Relaxed structures: P63/mmc NbSe2(0001) on P21/c ZrO2(110)

11 cells of NbSe2(0001) on 3 of ZrO2(110), with [5-4-10] along [1-1-1]; the film is strained by +3.9% and −2.4% in the plane and −0.4% along its normal. The learned potential PET-MAD placed the film on the substrate, for up to three pairs of terminations. DFT then relaxed up to 6 Å on each side of the interface, with the rest of the substrate held and the rest of the film rigid, and the same atoms of each slab alone.

The interface (22 Nb, 120 O, 44 Se and 60 Zr atoms), relaxed in r2SCAN+rVV10:
246
Lattice="-6.1488 7.2795 0 -9.8057 -7.2795 0 0 0 43.2" pbc="T T F"
O -12.343 -3.106 7.223
O -7.025 -3.106 7.223
O -7.856 4.173 7.223
O -9.544 -3.01 7.278
O -4.226 -3.01 7.278
O -5.057 4.269 7.278
O -12.041 -0.114 7.354
O -6.723 -0.114 7.354
O -1.405 -0.114 7.354
Zr -8.371 -4.694 7.597
O -14.65 0.494 7.56
O -9.332 0.494 7.56
O -4.014 0.494 7.56
Zr -9.202 2.585 7.597
Zr -3.884 2.585 7.597
Zr -13.586 -1.353 7.724
Zr -8.268 -1.353 7.724
Zr -2.95 -1.353 7.724
O -10.048 -5.013 8.718
O -10.879 2.266 8.718
O -5.561 2.266 8.718
Zr -11.02 -3.194 8.851
Zr -5.702 -3.194 8.851
Zr -6.532 4.085 8.851
Zr -11.015 0.221 9.005
Zr -5.697 0.221 9.005
Zr -0.379 0.221 9.005
O -7.371 -4.572 9.248
O -8.201 2.708 9.248
O -2.883 2.708 9.248
O -9.749 -1.462 9.314
O -4.431 -1.462 9.314
O -5.261 5.817 9.314
O -12.429 -1.558 9.43
O -7.111 -1.558 9.43
O -7.942 5.721 9.43
O -12.216 0.65 10.778
O -6.898 0.65 10.778
O -1.58 0.65 10.778
O -11.027 -3.635 10.948
O -5.709 -3.635 10.948
O -14.869 0.74 10.859
O -9.55 0.74 10.859
O -4.232 0.74 10.859
O -6.539 3.644 10.948
Zr -13.681 -1.026 11.089
Zr -8.362 -1.026 11.089
Zr -3.044 -1.026 11.089
Zr -7.435 -4.879 11.293
Zr -8.265 2.401 11.293
Zr -2.947 2.401 11.293
O -8.368 -3.064 11.533
O -9.199 4.216 11.533
O -3.881 4.216 11.533
O -10.111 -1.313 12.261
O -4.793 -1.313 12.261
O -5.623 5.966 12.261
Zr -10.165 -6.768 12.57
Zr -10.995 0.512 12.57
Zr -5.677 0.512 12.57
Zr -10.11 -3.315 12.763
Zr -4.792 -3.315 12.763
Zr -5.623 3.964 12.763
O -12.77 -0.688 12.869
O -7.452 -0.688 12.869
O -2.134 -0.688 12.869
O -8.878 -5.094 12.978
O -11.537 -5.04 13.031
O -12.368 2.24 13.031
O -9.709 2.185 12.978
O -7.05 2.24 13.031
O -4.391 2.185 12.978
O -11.397 -2.86 14.424
O -6.078 -2.86 14.424
O -6.909 4.419 14.424
O -8.738 -2.806 14.477
O -9.568 4.474 14.477
O -4.25 4.474 14.477
O -10.995 0.068 14.585
O -5.676 0.068 14.585
O -0.358 0.068 14.585
Zr -7.506 -4.585 14.692
Zr -8.336 2.695 14.692
Zr -3.018 2.695 14.692
Zr -12.769 -1.132 14.884
Zr -7.451 -1.132 14.884
Zr -2.133 -1.132 14.884
O -13.654 0.693 15.193
O -8.335 0.693 15.193
O -3.017 0.693 15.193
O -9.28 -4.85 15.9
O -10.111 2.43 15.9
O -4.793 2.43 15.9
Zr -10.165 -3.025 16.209
Zr -4.847 -3.024 16.209
Zr -5.677 4.255 16.209
Zr -9.28 -6.851 16.401
Zr -10.11 0.428 16.401
Zr -4.792 0.428 16.401
O -11.939 -4.224 16.508
O -6.621 -4.224 16.508
O -7.452 3.055 16.508
O -14.196 -1.351 16.616
O -8.878 -1.351 16.616
O -3.56 -1.351 16.616
O -11.537 -1.296 16.669
O -6.219 -1.296 16.669
O -7.05 5.983 16.669
O -14.056 0.938 18.115
O -11.397 0.883 18.062
O -8.738 0.938 18.115
O -6.079 0.883 18.062
O -3.419 0.938 18.115
O -0.76 0.883 18.062
O -10.164 -3.469 18.224
O -4.846 -3.469 18.224
O -5.676 3.811 18.224
Zr -12.824 -0.842 18.33
Zr -7.506 -0.842 18.33
Zr -2.187 -0.842 18.33
Zr -11.939 -4.669 18.523
Zr -6.62 -4.669 18.523
Zr -7.451 2.611 18.523
O -12.823 -2.844 18.831
O -7.505 -2.844 18.831
O -8.335 4.436 18.831
O -14.573 -1.097 19.568
O -9.251 -1.093 19.576
O -3.935 -1.096 19.567
Zr -9.346 -6.562 19.816
Zr -10.182 0.72 19.816
Zr -4.858 0.72 19.81
Zr -9.257 -3.13 20.005
Zr -10.09 4.149 20.009
Zr -4.77 4.148 20.004
O -6.593 -0.521 20.14
O -1.276 -0.52 20.143
O -8.062 -4.902 20.24
O -11.918 -0.519 20.152
O -8.893 2.379 20.237
O -3.569 2.381 20.239
O -10.713 -4.816 20.315
O -11.552 2.463 20.316
O -6.225 2.459 20.306
O -10.518 -2.594 21.647
O -5.214 -2.614 21.659
O -8.719 4.588 21.748
O -6.035 4.653 21.652
O -13.202 -2.685 21.769
O -7.883 -2.698 21.77
O -9.42 -6.867 21.865
O -10.277 0.445 21.868
O -4.928 0.421 21.85
Zr -11.937 -4.388 22.058
Zr -6.623 -4.394 22.069
Zr -7.439 2.906 22.058
Zr -11.924 -0.957 22.241
Zr -6.6 -0.945 22.216
Zr -7.439 6.306 22.218
O -12.92 0.847 22.396
O -7.587 0.874 22.358
O -2.246 0.851 22.394
Zr -9.347 -2.794 23.358
Zr -4.048 -2.817 23.371
Zr -4.856 4.451 23.373
O -8.326 -4.649 23.516
Zr -14.578 0.523 23.542
Zr -3.921 0.525 23.526
Zr -9.245 0.578 23.519
O -3.804 2.611 23.466
O -9.102 2.666 23.487
O -5.593 -4.081 23.72
O -10.942 -3.984 23.715
O -6.404 3.213 23.728
O -13.386 -1.166 23.827
O -2.754 -1.186 23.776
O -8.066 -1.121 23.758
O -5.291 -1.051 23.845
O -6.125 6.172 23.831
O -10.587 -1.051 23.864
Se -6.158 0.853 26.444
Se -7.51 4.207 26.421
Se -6.941 -5.089 26.544
Se -4.768 -2.5 26.52
Se -11.759 -1.115 26.543
Se -2.729 0.27 26.512
Se -9.595 1.455 26.505
Se -4.041 3.612 26.482
Se -10.396 -4.425 26.579
Se -8.299 -1.837 26.582
Se -15.159 -0.361 26.589
Nb -2.868 -1.766 28.141
Nb -6.372 -1.149 28.134
Nb -4.331 1.647 28.126
Nb -7.657 2.255 28.101
Nb -5.698 4.817 28.138
Nb -11.933 -3.1 28.195
Nb -9.922 -0.503 28.217
Nb -13.231 0.202 28.245
Nb -0.839 0.844 28.217
Nb -11.19 2.759 28.174
Nb -8.515 -3.805 28.252
Se -4.788 -2.452 29.765
Se -8.239 -1.775 29.84
Se -15.196 -0.453 29.83
Se -2.777 0.238 29.8
Se -6.169 0.869 29.762
Se -9.553 1.532 29.777
Se -4.076 3.56 29.819
Se -7.52 4.184 29.827
Se -6.901 -5.076 29.884
Se -10.412 -4.43 29.891
Se -11.73 -1.134 29.925
Se -8.897 -5.701 32.868
Se -6.781 -3.054 32.868
Se -10.241 -2.392 32.868
Se -13.701 -1.731 32.868
Se -4.666 -0.407 32.868
Se -8.126 0.255 32.868
Se -11.586 0.917 32.868
Se -2.551 2.24 32.868
Se -6.011 2.902 32.868
Se -9.47 3.564 32.868
Se -7.355 6.211 32.868
Nb -8.662 -3.704 34.501
Nb -12.122 -3.042 34.501
Nb -3.087 -1.718 34.501
Nb -6.547 -1.057 34.501
Nb -10.007 -0.395 34.501
Nb -13.467 0.267 34.501
Nb -0.972 0.929 34.501
Nb -4.432 1.59 34.501
Nb -7.892 2.252 34.501
Nb -11.351 2.914 34.501
Nb -5.776 4.899 34.501
Se -8.896 -5.699 36.158
Se -6.781 -3.052 36.158
Se -10.241 -2.39 36.158
Se -13.7 -1.729 36.158
Se -4.666 -0.405 36.158
Se -8.125 0.257 36.158
Se -11.585 0.919 36.158
Se -2.55 2.242 36.158
Se -6.01 2.904 36.158
Se -9.47 3.566 36.158
Se -7.355 6.213 36.158

The strained slab of P63/mmc NbSe2(0001) alone (22 Nb and 44 Se atoms), relaxed in r2SCAN+rVV10:
66
Lattice="-6.1488 7.2795 0 -9.8057 -7.2795 0 0 0 23.04" pbc="T T F"
Se -6.934 -5.082 6.708
Se -10.394 -4.42 6.708
Se -4.819 -2.435 6.708
Se -8.279 -1.773 6.708
Se -11.739 -1.111 6.708
Se -15.199 -0.449 6.708
Se -2.704 0.212 6.708
Se -6.164 0.874 6.708
Se -9.623 1.536 6.708
Se -4.048 3.521 6.708
Se -7.508 4.183 6.708
Nb -8.505 -3.774 8.372
Nb -11.965 -3.112 8.372
Nb -2.93 -1.789 8.372
Nb -6.39 -1.127 8.372
Nb -9.85 -0.465 8.372
Nb -13.31 0.197 8.372
Nb -0.815 0.859 8.372
Nb -4.275 1.52 8.372
Nb -7.735 2.182 8.372
Nb -11.194 2.844 8.372
Nb -5.619 4.829 8.372
Se -6.93 -5.086 10.019
Se -10.39 -4.424 10.019
Se -4.815 -2.439 10.019
Se -8.275 -1.777 10.019
Se -11.735 -1.115 10.019
Se -15.195 -0.453 10.019
Se -2.7 0.208 10.019
Se -6.16 0.87 10.019
Se -9.619 1.532 10.019
Se -4.044 3.517 10.019
Se -7.504 4.179 10.019
Se -8.847 -5.741 12.986
Se -6.731 -3.094 12.986
Se -10.191 -2.432 12.986
Se -13.651 -1.771 12.986
Se -4.616 -0.447 12.986
Se -8.076 0.215 12.986
Se -11.536 0.877 12.986
Se -2.501 2.2 12.986
Se -5.961 2.862 12.986
Se -9.421 3.524 12.986
Se -7.305 6.171 12.986
Nb -8.613 -3.744 14.619
Nb -12.072 -3.082 14.619
Nb -3.037 -1.758 14.619
Nb -6.497 -1.097 14.619
Nb -9.957 -0.435 14.619
Nb -13.417 0.227 14.619
Nb -0.922 0.889 14.619
Nb -4.382 1.55 14.619
Nb -7.842 2.212 14.619
Nb -11.302 2.874 14.619
Nb -5.726 4.859 14.619
Se -8.846 -5.739 16.276
Se -6.731 -3.092 16.276
Se -10.191 -2.43 16.276
Se -13.65 -1.769 16.276
Se -4.616 -0.445 16.276
Se -8.075 0.217 16.276
Se -11.535 0.879 16.276
Se -2.5 2.202 16.276
Se -5.96 2.864 16.276
Se -9.42 3.526 16.276
Se -7.305 6.173 16.276
